Relaxed point defects in Pt7In (Fm-3m)

Each is one defect in a periodic cell, named by the atoms that it adds and removes. Nearby atoms may have rearranged, and its site needn't be the most stable one. Unless it was free, the lattice is the bulk crystal's, which may come from another functional.

One Pt vacancy (In6Pt41), relaxed in r2SCAN:
47
Lattice="7.9534 3.9767 -3.9767 3.9767 -7.9534 -3.9767 -7.9534 3.9767 -3.9767" pbc="T T T"
Pt 3.98 -1.967 -9.949
Pt 2 0.039 -9.947
Pt 2.001 3.94 -9.933
In 3.979 0.1 -8.053
In 7.936 -3.971 -7.956
Pt 2.005 -1.969 -7.962
Pt 5.947 -1.972 -7.964
Pt 0 0 -7.953
Pt 2 1.994 -7.992
In -0.017 3.979 -7.959
In 0.017 -3.979 -7.948
Pt 3.977 -3.971 -7.948
Pt -3.977 -3.924 -7.9
Pt -2 -1.994 -7.914
Pt 9.954 -1.997 -7.916
Pt -2.005 1.969 -7.945
Pt -2.001 -3.94 -5.973
Pt 0.014 -1.991 -5.963
Pt 3.977 -1.988 -5.965
Pt 7.939 -1.986 -5.967
Pt -2 -0.039 -5.96
Pt 2.005 0.008 -5.985
Pt 5.947 0.011 -5.981
Pt -3.98 1.967 -5.958
Pt 0 2.003 -5.951
Pt 3.98 1.995 -5.986
Pt -1.988 3.977 -5.965
Pt 1.996 3.977 -5.989
Pt 3.973 -5.972 -5.944
Pt 2.007 -3.987 -5.949
Pt 5.949 -3.985 -5.945
Pt 0 -3.977 -3.977
Pt -2.001 -1.98 -4.014
Pt 2.007 -2.004 -3.966
Pt -3.977 -0.053 -4.03
In 0.017 -0.006 -3.974
Pt 3.977 -0.005 -3.982
Pt -5.965 1.988 -3.977
Pt -1.996 1.964 -3.976
Pt 1.988 1.988 -3.977
Pt 5.973 2.012 -3.977
In 3.974 -4.077 -3.877
Pt 0 -1.983 -1.983
Pt -1.988 0 -1.988
Pt 1.98 0 -1.964
Pt -3.977 1.983 -1.994
Pt 3.977 1.974 -2.003
